Relaxed surfaces of TiGaSi (Cmcm)

Miller indices refer to the conventional cell with roughly a = 3.6 Å, b = 13.4 Å, c = 3.6 Å. A slab's termination, or an adsorbate's site, needn't be the most stable one. Unless it was free, the lattice is the bulk crystal's, which may come from another functional.

A (151) slab (12 Ga, 12 Si and 12 Ti atoms), relaxed in LDA:
36
Lattice="5.0651 0 0 -1.3076 9.2057 0 0 0 25.6788" pbc="T T F"
Ga 0.735 6.783 7.933
Ti 1.924 0.157 8.092
Si 4.473 0.462 8.112
Si 0.709 2.499 8.329
Ti 3.208 2.582 8.749
Ga -0.53 4.852 8.861
Ga 2.084 5.022 9.059
Ti 3.182 7.503 9.622
Si 0.644 7.892 10.118
Si 3.258 0.677 10.314
Ti 0.688 0.944 10.496
Ga 1.894 3.345 10.949
Ga 4.444 3.403 11
Ti 0.663 5.749 11.452
Si 3.195 6.051 11.765
Si -0.64 8.125 12.105
Ti 1.912 8.395 12.34
Ga 4.483 1.593 12.827
Ga 1.956 1.64 12.852
Ti 3.219 4.044 13.338
Si 0.706 4.314 13.573
Si 1.937 6.388 13.914
Ti -0.597 6.689 14.227
Ga 0.687 9.035 14.679
Ga 3.237 9.094 14.73
Ti 0.685 2.288 15.183
Si 3.181 2.556 15.365
Si -0.578 4.547 15.561
Ti 1.949 4.935 16.057
Ga 3.047 7.417 16.62
Ga 0.596 7.587 16.818
Ti 3.231 0.651 16.93
Si 0.665 0.733 17.35
Si 1.966 2.771 17.567
Ti 4.515 3.076 17.587
Ga -0.669 5.655 17.746

A (131) slab (10 Ga, 10 Si and 10 Ti atoms), relaxed in LDA:
30
Lattice="5.0651 0 0 1.2415 7.687 0 0 0 23.7755" pbc="T T F"
Si 3.23 5.705 7.288
Ga 0.712 0.607 7.426
Ga 3.278 0.811 7.443
Si 1.953 3.655 7.499
Ti 4.462 3.305 7.579
Ti 5.728 5.885 7.635
Ti 1.919 1.925 9.549
Si 5.749 4.337 9.599
Ga 4.404 7.139 9.617
Ti 3.199 4.678 9.74
Ga 1.872 7.171 9.713
Si 4.465 2.231 9.823
Ti 4.49 0.686 11.836
Si 3.209 3.087 11.761
Ti 0.674 3.425 11.939
Ga 1.935 5.864 11.905
Ga 4.47 5.934 11.871
Si 1.955 1.024 12.014
Si 0.699 1.879 13.953
Ti 3.207 7.119 14.036
Ga 4.534 4.626 14.062
Ti 3.245 2.185 14.226
Ga 2.002 4.658 14.159
Si 5.722 7.461 14.176
Ti 5.743 5.913 16.141
Ti 0.702 0.806 16.197
Si 3.211 0.456 16.277
Ga 1.887 3.299 16.333
Ga 4.452 3.503 16.35
Si 3.176 6.092 16.487

A (111) slab (20 Ga, 20 Si and 20 Ti atoms), relaxed in LDA with the first 24 atoms held:
60
Lattice="5.0651 0 0 2.516 13.6034 0 0 0 27.1551" pbc="T T F"
Ti 1.937 4.297 11.482
Ti 5.727 11.098 11.482
Si 4.469 4.678 11.555
Si 3.195 11.48 11.555
Ga 3.211 1.949 12.326
Ga 0.679 2.024 12.34
Ga 1.937 8.751 12.326
Ga 4.469 8.825 12.34
Si 3.211 6.096 13.112
Si 7.002 12.898 13.112
Ti 5.744 6.478 13.184
Ti 4.469 13.28 13.184
Ti 4.486 3.825 13.971
Si 1.953 4.207 14.043
Ti 3.211 10.627 13.971
Si 5.744 11.008 14.043
Ga 0.695 1.478 14.815
Ga 3.228 1.552 14.829
Ga 4.486 8.28 14.815
Ga 1.953 8.354 14.829
Si 5.76 5.625 15.6
Si 4.486 12.427 15.6
Ti 3.228 6.006 15.673
Ti 7.018 12.808 15.673
Ga 5.514 2.708 7.393
Ga 2.997 3.081 7.459
Si 4.504 0.248 8.046
Si 3.158 7.059 8.114
Ti 1.946 0.618 8.287
Ti 5.678 7.287 8.339
Si 1.909 5.111 8.888
Si 5.692 11.982 8.94
Ti 4.442 4.78 9.026
Ti 3.147 11.707 9.101
Ga 1.859 9.316 9.57
Ga 4.379 9.271 9.587
Ga 0.683 2.447 9.872
Ga 3.218 2.43 9.878
Ti 4.473 0.117 10.706
Si 5.72 6.559 10.672
Ti 3.168 6.874 10.718
Si 4.482 13.375 10.659
Ti 1.996 3.429 16.438
Ti 5.756 10.186 16.449
Si 4.51 3.744 16.483
Si 3.199 10.531 16.496
Ga 1.946 7.873 17.277
Ga 4.482 7.856 17.283
Ga 0.786 1.032 17.568
Ga 3.305 0.987 17.585
Ti 5.787 5.523 18.13
Ti 4.533 12.2 18.054
Si 7.053 11.925 18.215
Si 3.255 5.192 18.267
Ti 4.552 3.017 18.817
Ti 3.219 9.685 18.868
Si 2.006 3.244 19.041
Si 5.725 10.055 19.109
Ga 2.167 7.222 19.696
Ga 4.716 7.595 19.762

A (010) slab (4 Ga, 4 Si and 4 Ti atoms), relaxed in LDA with the first 4 atoms held:
12
Lattice="3.5698 0 0 0 3.5932 0 0 0 25.9919" pbc="T T F"
Si 0.892 0 11.571
Ti 2.677 1.797 11.959
Ga 0.892 1.797 14.033
Ga 2.677 0 14.108
Ga 0.892 0 7.427
Ga 2.677 1.797 7.444
Ti 0.892 1.797 9.457
Si 2.677 0 9.921
Ti 0.892 0 16.224
Si 2.677 1.797 16.534
Si 0.892 1.797 18.34
Ti 2.677 0 18.463

A (111) slab (10 Ga, 10 Si and 10 Ti atoms), relaxed in LDA with the first 10 atoms held:
30
Lattice="5.0651 0 0 -1.2745 6.8017 0 0 0 26.3693" pbc="T T F"
Ti 1.937 4.297 11.482
Si -0.596 4.678 11.555
Ga 3.211 1.949 12.326
Ga 0.679 2.024 12.34
Si 3.211 6.096 13.112
Ti 0.679 6.478 13.184
Ti -0.579 3.825 13.971
Si 1.953 4.207 14.043
Ga 0.695 1.478 14.815
Ga 3.228 1.552 14.829
Ga 0.438 2.758 7.404
Ga 2.983 3.101 7.457
Si 4.49 0.283 8.026
Ti 1.924 0.634 8.282
Si 1.894 5.176 8.821
Ti -0.632 4.829 8.99
Ga 3.223 2.436 9.87
Ga 0.684 2.453 9.876
Si 0.67 6.541 10.63
Ti 4.456 0.094 10.683
Si 0.682 5.673 15.543
Ti 3.227 5.995 15.639
Ti 1.982 3.415 16.415
Si -0.572 3.735 16.452
Ga 3.304 1.019 17.524
Ga 0.781 1.064 17.57
Ti 0.735 5.466 17.99
Si 3.252 5.226 18.147
Ti -0.54 3.051 18.8
Si 1.992 3.35 19.034

A (021) slab (10 Ga, 10 Si and 10 Ti atoms), relaxed in LDA:
30
Lattice="3.5932 0 0 1.7966 7.5765 0 0 0 29.6625" pbc="T T F"
Si 3.593 4.918 7.473
Ga 3.593 1.917 7.841
Ti 1.797 6.484 8.327
Ti 1.797 3.626 8.824
Ga 1.797 0.793 9.187
Si 3.593 5.407 9.78
Si 3.593 3.052 10.517
Ga 0 -0.001 10.835
Ti 1.797 4.865 11.49
Ti 1.797 1.846 11.879
Ga 3.593 6.787 12.468
Si 3.593 3.679 12.887
Si 3.593 1.371 13.648
Ga 1.797 5.859 14.016
Ti 1.797 3.2 14.638
Ti 1.797 0.179 15.024
Ga 3.593 5.097 15.646
Si 3.593 2.008 16.014
Si 1.797 7.276 16.776
Ga 1.797 4.168 17.194
Ti 1.797 1.533 17.783
Ti 3.593 6.091 18.173
Ga 3.593 3.38 18.827
Si 3.593 0.327 19.145
Si 1.797 5.548 19.883
Ga 1.797 2.586 20.476
Ti 3.593 7.329 20.839
Ti 3.593 4.472 21.336
Ga 3.593 1.462 21.822
Si 1.797 6.038 22.19

A (2 10 1) slab (20 Ga, 20 Si and 20 Ti atoms), relaxed in LDA:
60
Lattice="7.9929 0 0 3.9545 10.4426 0 0 0 24.7233" pbc="T T F"
Si 7.203 3.548 7.406
Ga 4.429 10.38 7.463
Ti 1.497 2.558 7.791
Ti 6.476 5.891 7.999
Si 8.88 5.179 8.142
Ga 9.996 9.342 8.225
Ga 5.639 8.47 8.322
Si 4.002 2.241 8.353
Ti 6.491 1.372 8.697
Ga 8.002 7.915 8.795
Ti 3.168 4.622 9.031
Si 5.592 3.878 9.142
Ga 10.419 7.206 9.405
Ti 3.256 0.084 9.574
Si 0.842 1.011 9.619
Ga 4.777 6.697 9.882
Ti 8.001 3.509 10
Si 2.433 2.637 10.295
Ga 7.196 6.143 10.514
Si 9.581 10.262 10.543
Ti 3.978 9.288 10.598
Ti 4.812 2.282 10.995
Ga 9.569 5.473 11.041
Si 7.217 1.452 11.331
Si 6.396 8.956 11.429
Ga 3.992 4.896 11.578
Ti 8.795 8.07 11.607
Ti 1.629 1.034 12.099
Ga 6.401 4.259 12.062
Si 4.012 0.195 12.298
Si 3.215 7.702 12.426
Ti 5.598 6.864 12.624
Ga 8.819 3.639 12.661
Ga 3.235 3.001 13.145
Ti 10.379 10.27 13.116
Si 4.786 9.384 13.294
Si 8.003 6.445 13.392
Ga 5.651 2.425 13.682
Ti 2.416 5.615 13.728
Ti 7.204 9.052 14.125
Ga 8.024 1.754 14.209
Si 9.593 8.078 14.181
Si 4.794 5.261 14.428
Ti 7.219 4.389 14.723
Ga 2.45 1.201 14.842
Si 6.385 6.887 15.104
Ti 3.971 7.813 15.149
Ga 4.801 0.691 15.318
Si 1.635 4.019 15.582
Ti 4.059 3.275 15.692
Ga 11.172 10.425 15.928
Ti 8.729 6.525 16.027
Si 3.226 5.656 16.37
Ga 5.543 9.87 16.402
Ga 9.178 8.998 16.499
Si 6.34 2.719 16.581
Ti 8.744 2.006 16.724
Ti 5.73 5.339 16.932
Si 8.017 4.349 17.317
Ga 6.752 7.96 17.261

A (241) slab (16 Ga, 16 Si and 16 Ti atoms), relaxed in LDA:
48
Lattice="7.7866 0 0 -2.4442 7.61 0 0 0 25.9313" pbc="T T F"
Ti 0.695 0.887 7.483
Ga 3.344 0.741 7.646
Si -1.62 6.062 7.914
Si 3.948 7.111 7.856
Ga 1.263 5.443 8.388
Ti 3.935 4.681 8.577
Ga 1.761 2.977 8.66
Ti -1.015 3.848 8.867
Si 4.671 2.334 9.216
Si 6.913 1.362 9.319
Ga 2.006 0.633 9.782
Ti 2.23 7.429 9.934
Ti 5.137 6.695 10.268
Ga -0.084 5.858 10.461
Si 5.214 4.199 10.83
Si 2.943 5.134 10.813
Ga 0.513 3.469 11.02
Ti 3.059 2.644 11.308
Ti 5.947 1.895 11.622
Ga 0.793 1.094 11.89
Si 3.745 0.356 12.252
Si 3.565 7.016 12.264
Ga -1.249 6.318 12.697
Ti 1.406 5.464 12.793
Ti 4.326 4.728 13.139
Ga -0.806 3.874 13.234
Si 4.431 2.226 13.68
Si 2.167 3.176 13.668
Ga -0.404 1.488 14.041
Ti 2.229 0.687 14.309
Ti 2.673 7.548 14.623
Ga 5.219 6.723 14.911
Si 2.789 5.058 15.118
Si 0.518 5.993 15.101
Ga 5.816 4.334 15.47
Ti 0.595 3.497 15.663
Ti 3.502 2.763 15.998
Ga 6.17 1.949 16.149
Si 1.263 1.22 16.612
Si 3.505 0.248 16.715
Ti -1.04 6.344 17.064
Ga 3.971 7.215 17.272
Ti 1.797 5.511 17.355
Ga 4.469 4.749 17.543
Si -0.435 4.13 18.018
Si 1.784 3.081 18.076
Ga 4.832 1.841 18.285
Ti -0.305 1.695 18.448

A (001) slab (8 Ga, 8 Si and 8 Ti atoms), relaxed in LDA:
24
Lattice="3.5932 0 0 1.7966 6.6828 0 0 0 27.1944" pbc="T T F"
Ga 1.797 3.045 7.184
Ti 3.593 1.044 7.393
Si 3.593 5.903 7.4
Ga 3.593 3.37 8.962
Si 1.797 0.843 9.161
Ti 1.797 5.481 9.179
Ti 3.593 1.233 10.935
Ga 1.797 3.366 10.857
Si 3.593 5.839 10.952
Si 1.797 0.847 12.711
Ga 3.593 3.3 12.694
Ti 1.797 5.442 12.714
Ti 3.593 1.24 14.481
Ga 1.797 3.383 14.501
Si 3.593 5.836 14.483
Si 1.797 0.844 16.243
Ga 3.593 3.317 16.337
Ti 1.797 5.449 16.259
Ti 3.593 1.201 18.016
Si 3.593 5.84 18.033
Ga 1.797 3.313 18.232
Si 1.797 0.78 19.794
Ti 1.797 5.639 19.801
Ga 3.593 3.637 20.01

A (1 11 1) slab (20 Ga, 20 Si and 20 Ti atoms), relaxed in LDA with the first 24 atoms held:
60
Lattice="5.0651 0 0 1.1753 15.4489 0 0 0 26.524" pbc="T T F"
Ti 4.469 1.176 11.211
Ga 3.178 5.498 11.438
Ga 0.646 5.531 11.506
Ti 4.42 9.853 11.732
Si 5.661 14.174 11.957
Si 1.887 10.021 12.082
Ti 3.128 14.342 12.307
Ga 0.662 3.215 12.533
Ga 3.195 3.248 12.601
Ti 1.904 7.57 12.827
Si 3.145 11.891 13.052
Si 4.436 7.738 13.178
Ti 5.678 12.059 13.402
Ga 3.211 0.932 13.629
Ga 0.679 0.964 13.697
Ti 4.453 5.286 13.923
Si 5.694 9.607 14.148
Si 1.92 5.454 14.273
Ti 3.162 9.775 14.498
Ga 1.87 14.097 14.724
Ga 4.403 14.13 14.792
Ti 1.937 3.003 15.018
Si 3.178 7.324 15.243
Si 4.469 3.171 15.368
Ti 3.135 3.619 7.68
Si 0.614 3.853 7.716
Ti 0.646 1.379 8.63
Si 1.912 5.701 8.696
Si 3.187 1.384 8.798
Ti 4.411 5.627 9.098
Ga 3.422 10.675 9.144
Ga 0.808 10.174 9.361
Ti 4.352 14.445 9.679
Si 1.829 14.585 9.846
Si 4.455 3.292 9.883
Ti 1.912 3.437 10.117
Ga 0.669 7.752 10.091
Ga 3.197 7.865 10.275
Ti 1.873 12.166 10.701
Si 1.933 1.009 10.918
Si 4.408 12.288 10.954
Ti 0.65 7.465 15.573
Ga 4.356 11.794 15.96
Ti 4.483 0.724 16.121
Ga 1.824 11.963 16.153
Si 0.673 5.005 16.306
Si 1.937 0.907 16.372
Ti 3.204 5.186 16.643
Ga 1.648 9.594 16.83
Ga 4.197 9.248 16.961
Ti 3.166 14.014 17.142
Si 3.195 2.775 17.444
Si 5.659 13.952 17.563
Ti 0.672 2.874 17.728
Ga 2.295 7.345 17.908
Ga 4.863 6.708 18.169
Si 0.725 0.336 18.517
Ti 3.28 0.602 18.605
Ga 1.781 4.888 19.084
Ga 4.176 4.244 19.404

A (191) slab (16 Ga, 16 Si and 16 Ti atoms), relaxed in LDA:
48
Lattice="5.0651 0 0 -1.3407 13.2111 0 0 0 25.1489" pbc="T T F"
Ti 3.131 4.591 7.656
Si 0.611 4.831 7.687
Ga 0.797 0.008 7.866
Si 1.904 6.75 8.475
Ti 0.676 2.411 8.762
Ga 0.706 11.211 8.789
Ga 3.165 11.28 8.771
Ti -0.668 6.715 8.901
Si 3.207 2.512 9.002
Ga 0.659 8.89 9.716
Ti 3.2 0.151 9.936
Si 4.454 4.449 9.898
Ga 3.196 8.986 9.873
Ti 1.907 4.651 10.124
Si 0.671 0.39 10.393
Si 1.961 2.281 11.134
Ti -0.653 11.158 11.188
Ga 0.592 6.838 11.295
Ga 3.116 6.803 11.251
Ti 4.478 2.452 11.419
Si 1.893 11.393 11.542
Ti 1.904 8.98 12.393
Si 4.469 0.114 12.456
Ga 0.658 4.625 12.568
Ga 3.199 4.631 12.581
Si -0.612 9.142 12.693
Ti 1.952 0.277 12.756
Si 0.623 11.074 13.607
Ti -0.621 6.804 13.73
Ga 3.264 2.419 13.854
Ga 0.741 2.453 13.898
Si 1.896 6.976 14.015
Ti 3.169 11.31 13.961
Si 3.185 8.866 14.756
Ti 1.95 4.605 15.025
Ti 0.657 9.106 15.213
Ga 0.661 0.27 15.275
Si 4.468 4.807 15.251
Ga 3.198 0.366 15.433
Si 0.649 6.744 16.147
Ti 4.525 2.542 16.247
Ti 3.181 6.846 16.387
Ga -0.649 11.187 16.378
Ga 1.81 11.256 16.36
Si 1.952 2.507 16.674
Ga 3.059 9.248 17.283
Si 3.246 4.426 17.462
Ti 0.726 4.666 17.493

A (132) slab (14 Ga, 14 Si and 14 Ti atoms), relaxed in LDA:
42
Lattice="7.7866 0 0 -3.2948 7.3167 0 0 0 24.4546" pbc="T T F"
Ga 1.187 3.195 7.431
Ti 6.705 1.665 7.527
Si 2.301 6.748 7.505
Si 5.328 3.72 7.893
Ga -0.725 6.089 8.114
Ti 3.933 1.326 8.154
Ga 1.266 0.908 8.704
Si 3.144 3.65 8.823
Ti 4.328 5.942 8.879
Si 6.05 0.499 9.581
Ga -0.134 3.08 9.566
Ti 1.415 5.434 9.561
Si 3.773 0.335 10.449
Ti 5.132 2.717 10.398
Ga -1.237 5.154 10.393
Ti 2.232 2.314 11.005
Si 3.595 4.67 11.02
Ga -2.468 7.239 11.053
Ga -0.349 2.002 11.841
Si 1.352 4.52 11.933
Ti 2.698 6.904 11.893
Si 4.402 1.509 12.521
Ga -1.684 4.027 12.614
Ti -0.239 6.442 12.562
Si 2.159 1.358 13.435
Ti 3.521 3.715 13.45
Ga 4.927 6.106 13.402
Si 1.98 5.693 14.006
Ga 6.99 0.874 14.061
Ti 0.622 3.312 14.056
Ti 4.338 0.594 14.893
Ga 5.887 2.948 14.889
Si -0.297 5.53 14.873
Ti 1.426 0.087 15.576
Si 2.61 2.378 15.632
Ga 4.488 5.121 15.751
Ti 1.821 4.703 16.3
Ga 3.183 7.256 16.34
Si 0.425 2.309 16.561
Ti -0.951 4.364 16.928
Si 0.158 6.598 16.949
Ga 4.567 2.833 17.023
